Relaxed crystal structures

AuSH (Aem2), relaxed in r2SCAN+D4:
{"group": "Aem2", "cell": {"a": 4.97, "b": 7.063, "c": 6.204}, "sites": [["Au", "4a", 0, 0, 0], ["H", "4c", 0.3971, 0.25, 0.1917], ["S", "4c", 0.2986, 0.25, 0.9876]]}

AuSiAs (R3m), relaxed in r2SCAN+D4:
{"group": "R3m", "cell": {"a": 3.626, "c": 17.649}, "sites": [["Au", "3a", 0, 0, 0], ["Si", "3a", 0, 0, 0.1309], ["As", "3a", 0, 0, 0.8594]]}

AuCN (R3m), relaxed in r2SCAN+D4:
{"group": "R3m", "cell": {"a": 6.155, "c": 5.059}, "sites": [["Au", "3a", 0, 0, 0], ["C", "3a", 0, 0, 0.3786], ["N", "3a", 0, 0, 0.6077]]}

AuCN (P6mm), relaxed in r2SCAN+D4:
{"group": "P6mm", "cell": {"a": 3.37, "c": 5.07}, "sites": [["Au", "1a", 0, 0, 0], ["C", "1a", 0, 0, 0.3803], ["N", "1a", 0, 0, 0.608]]}

AuSbSe (Cm), relaxed in r2SCAN+D4:
{"group": "Cm", "cell": {"a": 7.373, "b": 3.91, "c": 4.909, "beta": 92.37}, "sites": [["Au", "2a", 0, 0, 0], ["Se", "2a", 0.289, 0, 0.3158], ["Sb", "2a", 0.6938, 0, 0.6951]]}

AuGaTe (R3m), relaxed in r2SCAN:
{"group": "R3m", "cell": {"a": 4.086, "c": 18.995}, "sites": [["Au", "3a", 0, 0, 0], ["Ga", "3a", 0, 0, 0.1254], ["Te", "3a", 0, 0, 0.8606]]}

AgAuTe (Cmcm), relaxed in r2SCAN+D4:
{"group": "Cmcm", "cell": {"a": 4.649, "b": 8.929, "c": 7.514}, "sites": [["Ag", "4c", 0, 0.4769, 0.25], ["Au", "4a", 0, 0, 0], ["Te", "4c", 0, 0.7964, 0.25]]}

AuAsSe (Cm), relaxed in r2SCAN:
{"group": "Cm", "cell": {"a": 7.55, "b": 3.61, "c": 4.83, "beta": 97.58}, "sites": [["Au", "2a", 0, 0, 0], ["Se", "2a", 0.2797, 0, 0.3525], ["As", "2a", 0.7117, 0, 0.6935]]}

AuAsSe (Pca21), relaxed in r2SCAN+D4:
{"group": "Pca2_1", "cell": {"a": 5.943, "b": 5.844, "c": 8.1}, "sites": [["Au", "4a", 0.0206, 0.7606, 0], ["As", "4a", 0.0969, 0.8567, 0.3954], ["Se", "4a", 0.8732, 0.6456, 0.5905]]}

AuSbSe (Pca21), relaxed in r2SCAN+D4:
{"group": "Pca2_1", "cell": {"a": 6.207, "b": 6.096, "c": 8.223}, "sites": [["Au", "4a", 0.0114, 0.754, 0], ["Sb", "4a", 0.1037, 0.8565, 0.3795], ["Se", "4a", 0.8705, 0.638, 0.5863]]}

AuSbS (Pca21), relaxed in r2SCAN+D4:
{"group": "Pca2_1", "cell": {"a": 6.032, "b": 5.951, "c": 8.181}, "sites": [["Au", "4a", -0.0018, 0.7465, 0], ["Sb", "4a", 0.1064, 0.8507, 0.3797], ["S", "4a", 0.8813, 0.6387, 0.5778]]}

AuSbTe (Pca21), relaxed in r2SCAN+D4:
{"group": "Pca2_1", "cell": {"a": 6.483, "b": 6.318, "c": 8.376}, "sites": [["Au", "4a", 0.0207, 0.761, 0], ["Sb", "4a", 0.1098, 0.8677, 0.3797], ["Te", "4a", 0.8625, 0.6374, 0.5934]]}

BiAuTe (Pca21), relaxed in r2SCAN:
{"group": "Pca2_1", "cell": {"a": 6.641, "b": 6.424, "c": 8.526}, "sites": [["Au", "4a", 0.0124, 0.7536, 0], ["Bi", "4a", 0.115, 0.8667, 0.3739], ["Te", "4a", 0.8637, 0.6366, 0.5942]]}

AuAsTe (Pca21), relaxed in r2SCAN:
{"group": "Pca2_1", "cell": {"a": 6.221, "b": 6.044, "c": 8.677}, "sites": [["Au", "4a", 0.026, 0.767, 0], ["As", "4a", 0.105, 0.8653, 0.4015], ["Te", "4a", 0.868, 0.6468, 0.5973]]}

AuAsTe (Pca21), relaxed in r2SCAN+D4:
{"group": "Pca2_1", "cell": {"a": 6.208, "b": 6.046, "c": 8.369}, "sites": [["Au", "4a", 0.0276, 0.7675, 0], ["As", "4a", 0.1037, 0.8655, 0.3974], ["Te", "4a", 0.867, 0.6461, 0.5994]]}

AuSbTe (Pca21), relaxed in r2SCAN:
{"group": "Pca2_1", "cell": {"a": 6.493, "b": 6.305, "c": 8.713}, "sites": [["Au", "4a", 0.0188, 0.7597, 0], ["Sb", "4a", 0.1108, 0.8669, 0.386], ["Te", "4a", 0.8634, 0.6382, 0.5931]]}

AuSbTe (C2/c), relaxed in r2SCAN+D4:
{"group": "C2/c", "cell": {"a": 12.055, "b": 4.564, "c": 12.472, "beta": 105.98}, "sites": [["Au", "8f", 0.8714, 0.221, 0.8724], ["Sb", "8f", 0.0297, 0.7827, 0.9054], ["Te", "8f", 0.6996, 0.6447, 0.8541]]}

AuSbTe (C2/m), relaxed in r2SCAN+D4:
{"group": "C2/m", "cell": {"a": 12.433, "b": 4.161, "c": 7.535, "beta": 126.86}, "sites": [["Au", "4i", 0.2494, 0, 0.2509], ["Sb", "4i", 0.1118, 0, 0.421], ["Te", "4i", 0.4056, 0, 0.1086]]}

AuSbTe (Pc), relaxed in r2SCAN+D4:
{"group": "Pc", "cell": {"a": 4.705, "b": 6.286, "c": 6.449, "beta": 112.88}, "sites": [["Au", "2a", 0, 0.2413, 0.0207], ["Sb", "2a", 0.7696, 0.8674, 0.8268], ["Te", "2a", 0.1892, 0.6388, 0.1909]]}
